Relaxed structures: Im-3m Na(100) on P6/mmm CoSn(10-10)

5 cells of Na(100) on 4 of CoSn(10-10), with [001] along [0001]; the film is strained by +0.0% and −0.2% in the plane and +0.6% along its normal. The learned potential PET-MAD placed the film on the substrate, for up to three pairs of terminations. DFT then relaxed up to 6 Å on each side of the interface, with the rest of the substrate held and the rest of the film rigid, and the same atoms of each slab alone.

The interface (Co36Na30Sn36), relaxed in r2SCAN+rVV10:
102
Lattice="4.1743 0 0 0 20.9238 0 0 0 38.4" pbc="T T F"
Sn 2.084 -0.001 7.213
Sn 2.084 5.23 7.213
Sn 2.084 10.461 7.213
Sn 2.084 15.692 7.213
Co 4.172 1.232 8.145
Co 4.17 3.998 8.145
Co 4.172 6.463 8.145
Co 4.17 9.229 8.145
Co 4.172 11.694 8.145
Co 4.17 14.46 8.145
Co 4.172 16.925 8.145
Co 4.17 19.691 8.145
Sn 2.085 2.615 8.641
Sn 2.085 7.846 8.641
Sn 2.085 13.077 8.641
Sn 2.085 18.308 8.641
Sn 0.005 0.001 10.338
Co 4.172 2.618 10.251
Sn 0.005 5.232 10.338
Co 4.172 7.849 10.251
Sn 0.005 10.463 10.338
Co 4.172 13.08 10.251
Sn 0.005 15.694 10.338
Co 4.172 18.311 10.251
Sn 2.086 2.616 11.751
Sn 2.086 7.847 11.751
Sn 2.086 13.078 11.751
Sn 2.086 18.309 11.751
Co 0 1.308 12.543
Co 0 3.923 12.543
Co 0 6.539 12.543
Co 0 9.154 12.543
Co 0 11.77 12.543
Co 0 14.385 12.543
Co 0 17.001 12.543
Co 0 19.616 12.543
Sn 2.087 0 13.298
Sn 2.087 5.231 13.298
Sn 2.087 10.462 13.298
Sn 2.087 15.693 13.298
Co 0.001 0.013 14.81
Sn 0.001 2.616 14.799
Co 0 5.219 14.81
Sn 0 7.849 14.785
Co 0 10.458 14.8
Sn 0 13.078 14.783
Co 0.001 15.697 14.8
Sn 0 18.305 14.785
Sn 2.088 0.022 16.339
Sn 2.088 5.21 16.338
Sn 2.088 10.453 16.322
Sn 2.088 15.699 16.323
Co 0.001 6.57 17.009
Co 0.001 9.143 17.035
Co 0.001 11.783 17.014
Co 0.001 14.371 17.017
Co 0.001 17.009 17.037
Co 0.001 19.585 17.009
Co 0.001 1.341 17.058
Co 0.001 3.89 17.057
Sn 2.088 7.841 17.924
Sn 2.088 13.076 17.878
Sn 2.088 18.314 17.921
Sn 2.089 2.617 18.024
Sn 0.002 5.297 19.223
Sn 0.003 20.856 19.225
Co 0.001 7.878 19.306
Sn 0.001 10.504 19.275
Co 0.001 13.074 19.265
Sn 0.002 15.651 19.283
Co 0.002 18.275 19.303
Co 0.002 2.618 19.409
Na 2.089 8.723 21.063
Na 2.089 13.156 21.064
Na 2.089 17.461 21.061
Na 2.091 1.112 21.152
Na 2.091 4.161 21.166
Na 0.004 6.616 22.414
Na 0.004 19.582 22.411
Na 0.004 11.021 22.608
Na 0.004 15.236 22.681
Na 0.007 2.632 23.329
Na 2.099 8.898 24.864
Na 2.097 13.101 24.933
Na 2.1 17.349 24.883
Na 2.098 0.356 25.043
Na 2.099 4.932 25.041
Na 0.013 2.649 27.129
Na 0.013 6.834 27.129
Na 0.013 11.019 27.129
Na 0.013 15.204 27.129
Na 0.013 19.388 27.129
Na 2.091 0.547 29.218
Na 2.091 4.731 29.218
Na 2.091 8.916 29.218
Na 2.091 13.101 29.218
Na 2.091 17.286 29.218
Na 0.005 2.643 31.336
Na 0.005 6.828 31.336
Na 0.005 11.012 31.336
Na 0.005 15.197 31.336
Na 0.005 19.382 31.336

The strained slab of Im-3m Na(100) alone (Na30), relaxed in r2SCAN+rVV10:
30
Lattice="4.1743 0 0 0 20.9238 0 0 0 24" pbc="T T F"
Na 2.099 0.555 6.732
Na 2.098 4.74 6.748
Na 2.11 8.922 6.748
Na 2.1 13.115 6.749
Na 2.106 17.299 6.74
Na 0.011 2.637 8.893
Na 0.018 6.828 8.903
Na 0.015 11.014 8.909
Na 0.011 15.208 8.9
Na 0.011 19.39 8.904
Na 2.102 0.553 10.983
Na 2.102 4.73 10.97
Na 2.102 8.924 10.973
Na 2.103 13.11 10.974
Na 2.1 17.293 10.978
Na 0.019 2.649 13.061
Na 0.019 6.834 13.061
Na 0.019 11.019 13.061
Na 0.019 15.204 13.061
Na 0.019 19.388 13.061
Na 2.097 0.547 15.15
Na 2.097 4.731 15.15
Na 2.097 8.916 15.15
Na 2.097 13.101 15.15
Na 2.097 17.286 15.15
Na 0.011 2.643 17.268
Na 0.011 6.828 17.268
Na 0.011 11.012 17.268
Na 0.011 15.197 17.268
Na 0.011 19.382 17.268

The interface (Co36Na30Sn36), relaxed in r2SCAN+rVV10:
102
Lattice="4.1743 0 0 0 20.9238 0 0 0 38.4" pbc="T T F"
Sn 0 2.62 7.039
Sn 0 7.851 7.039
Sn 0 13.082 7.039
Sn 0 18.313 7.039
Co 4.17 0.005 7.064
Co 4.17 5.235 7.064
Co 4.17 10.466 7.064
Co 4.17 15.697 7.064
Sn 2.084 0.001 8.364
Sn 2.084 5.232 8.364
Sn 2.084 10.463 8.364
Sn 2.084 15.694 8.364
Co 4.173 1.281 9.277
Co 4.172 3.953 9.278
Co 4.173 6.512 9.277
Co 4.172 9.183 9.278
Co 4.173 11.743 9.277
Co 4.172 14.414 9.278
Co 4.173 16.974 9.277
Co 4.172 19.645 9.278
Sn 2.086 2.617 9.984
Sn 2.086 7.848 9.984
Sn 2.086 13.079 9.984
Sn 2.086 18.31 9.984
Sn 0.004 0.002 11.524
Co 0 2.619 11.514
Sn 0.004 5.233 11.524
Co 0 7.85 11.514
Sn 0.004 10.464 11.524
Co 0 13.081 11.514
Sn 0.004 15.694 11.524
Co 0 18.312 11.514
Sn 2.087 2.616 13.015
Sn 2.087 7.846 13.015
Sn 2.087 13.077 13.015
Sn 2.087 18.308 13.015
Co 0 1.308 13.77
Co 0 3.923 13.77
Co 0 6.539 13.77
Co 0 9.154 13.77
Co 0 11.77 13.77
Co 0 14.385 13.77
Co 0 17.001 13.77
Co 0 19.616 13.77
Sn 2.087 -0.001 14.574
Sn 2.087 5.233 14.583
Sn 2.087 10.46 14.584
Sn 2.087 15.694 14.574
Sn 0 2.6 15.918
Sn 0 13.094 15.918
Sn 0 18.309 15.918
Sn 4.174 7.847 15.96
Co 0 5.221 16.104
Co 0 10.474 16.106
Co 0 15.704 16.095
Co 0 20.915 16.095
Sn 2.087 5.184 17.724
Sn 2.087 10.51 17.729
Sn 2.087 15.719 17.7
Sn 2.086 20.901 17.701
Co 4.174 3.747 18.139
Co 4.174 11.948 18.139
Co 4.173 1.414 18.165
Co 4.174 6.627 18.195
Co 4.174 9.067 18.197
Co 4.174 14.282 18.165
Co 4.174 17.151 18.158
Co 4.173 19.469 18.159
Sn 2.086 7.844 19.17
Sn 2.086 2.547 19.321
Sn 2.086 13.152 19.319
Sn 2.086 18.31 19.338
Na 4.168 15.819 20.648
Na 4.169 20.813 20.649
Na 4.166 4.699 20.703
Na 4.17 11.032 20.714
Na 4.173 7.874 21.44
Na 2.076 2.082 22.636
Na 2.078 13.647 22.637
Na 2.077 18.323 22.635
Na 2.078 5.81 23.412
Na 2.081 9.94 23.429
Na 4.162 16.138 24.894
Na 4.16 20.523 24.892
Na 4.162 3.595 25.229
Na 4.164 12.156 25.238
Na 4.163 7.869 25.369
Na 2.074 1.595 27.342
Na 2.074 5.78 27.342
Na 2.074 9.965 27.342
Na 2.074 14.149 27.342
Na 2.074 18.334 27.342
Na 4.152 3.677 29.431
Na 4.152 7.862 29.431
Na 4.152 12.047 29.431
Na 4.152 16.232 29.431
Na 4.152 20.416 29.431
Na 2.066 1.589 31.549
Na 2.066 5.773 31.549
Na 2.066 9.958 31.549
Na 2.066 14.143 31.549
Na 2.066 18.328 31.549
